Relaxed structures: Im-3m Li(110) on Pm-3m YAg(110)

9 cells of Li(110) on 4 of YAg(110), with [1-11] along [1-12]; the film is strained by −2.0% and −2.0% in the plane and +1.3% along its normal. The learned potential PET-MAD placed the film on the substrate, for up to three pairs of terminations. DFT then relaxed up to 6 Å on each side of the interface, with the rest of the substrate held and the rest of the film rigid, and the same atoms of each slab alone.

The interface (Ag20Li45Y20), relaxed in r2SCAN+rVV10:
85
Lattice="7.22 5.1053 0 -7.22 5.1053 0 0 0 35.84" pbc="T T F"
Y -3.609 5.102 6.71
Y 0.001 5.102 6.71
Y 3.611 5.102 6.71
Y 0.001 10.208 6.71
Ag -1.806 2.549 6.926
Ag 1.804 2.549 6.926
Ag -1.806 7.654 6.926
Ag 1.804 7.654 6.926
Ag -5.414 5.102 9.183
Ag -1.804 5.102 9.183
Ag 1.806 5.102 9.183
Ag 5.416 5.102 9.183
Y -0.001 2.548 9.29
Y -3.611 7.653 9.29
Y -0.001 7.653 9.29
Y 3.609 7.653 9.29
Y 0 0 11.823
Ag -1.805 2.553 11.823
Ag 1.805 2.553 11.823
Y -3.61 5.105 11.823
Y 0 5.105 11.823
Y 3.61 5.105 11.823
Ag -1.805 7.658 11.823
Ag 1.805 7.658 11.823
Y 0.001 2.544 14.38
Y -3.596 2.552 14.37
Y 3.623 2.563 14.389
Ag -5.421 5.1 14.384
Ag -1.811 5.104 14.371
Ag 1.831 5.117 14.379
Ag 5.415 5.111 14.374
Y -0.022 7.671 14.37
Y 0.022 5.094 16.829
Ag 1.776 7.649 16.793
Y -0.004 0.022 16.917
Ag 1.842 2.56 16.87
Y -3.619 5.112 16.864
Y 3.64 5.128 16.912
Ag -1.81 2.634 16.958
Ag -1.782 7.627 17.001
Li 0.193 7.264 19.108
Li -3.737 7.443 19.139
Li 0.392 2.886 19.155
Li 2.917 8.058 19.186
Li -1.982 1.64 19.505
Li 5.597 4.042 19.593
Li -1.847 4.979 19.608
Li 2.235 5.095 19.707
Li -5.793 5.353 19.719
Li 1.869 2.606 21.83
Li -1.942 6.886 21.824
Li -0.515 0.807 21.912
Li -1.292 3.575 21.946
Li 4.141 4.44 21.949
Li -4.107 4.976 21.872
Li 0.813 5.486 21.93
Li 3.406 7.136 21.941
Li 0.578 8.428 21.86
Li -2.09 1.52 24.32
Li 0.317 3.222 24.32
Li -2.892 4.357 24.32
Li 2.723 4.924 24.32
Li -6.101 5.491 24.32
Li -0.486 6.058 24.32
Li -3.695 7.193 24.32
Li 1.921 7.76 24.32
Li -1.288 8.895 24.32
Li -0.489 0.947 26.755
Li 1.917 2.648 26.755
Li -1.291 3.783 26.755
Li 4.324 4.35 26.755
Li -4.5 4.917 26.755
Li 1.115 5.485 26.755
Li -2.094 6.619 26.755
Li 3.522 7.186 26.755
Li 0.313 8.321 26.755
Li -2.098 1.523 29.137
Li 0.309 3.224 29.137
Li -2.9 4.359 29.137
Li 2.715 4.926 29.137
Li -6.109 5.493 29.137
Li -0.494 6.061 29.137
Li -3.703 7.195 29.137
Li 1.913 7.762 29.137
Li -1.296 8.897 29.137

The strained slab of Im-3m Li(110) alone (Li45), relaxed in r2SCAN+rVV10:
45
Lattice="7.22 5.1053 0 -7.22 5.1053 0 0 0 23.04" pbc="T T F"
Li -2.081 1.527 6.706
Li 0.326 3.229 6.706
Li -2.883 4.363 6.706
Li 2.732 4.931 6.706
Li -6.092 5.498 6.706
Li -0.477 6.065 6.706
Li -3.686 7.199 6.706
Li 1.93 7.767 6.706
Li -1.279 8.901 6.706
Li -0.471 0.954 9.086
Li 1.936 2.655 9.086
Li -1.273 3.79 9.086
Li 4.342 4.357 9.086
Li -4.482 4.925 9.086
Li 1.133 5.492 9.086
Li -2.075 6.626 9.086
Li 3.54 7.194 9.086
Li 0.331 8.328 9.086
Li -2.073 1.524 11.517
Li 0.334 3.225 11.517
Li -2.875 4.36 11.517
Li 2.74 4.927 11.517
Li -6.084 5.494 11.517
Li -0.469 6.062 11.517
Li -3.677 7.196 11.517
Li 1.938 7.763 11.517
Li -1.271 8.898 11.517
Li -0.472 0.95 13.953
Li 1.935 2.652 13.953
Li -1.274 3.786 13.953
Li 4.341 4.354 13.953
Li -4.483 4.921 13.953
Li 1.132 5.488 13.953
Li -2.076 6.622 13.953
Li 3.539 7.19 13.953
Li 0.33 8.324 13.953
Li -2.081 1.526 16.334
Li 0.326 3.228 16.334
Li -2.883 4.362 16.334
Li 2.732 4.929 16.334
Li -6.092 5.497 16.334
Li -0.477 6.064 16.334
Li -3.685 7.199 16.334
Li 1.93 7.766 16.334
Li -1.279 8.9 16.334
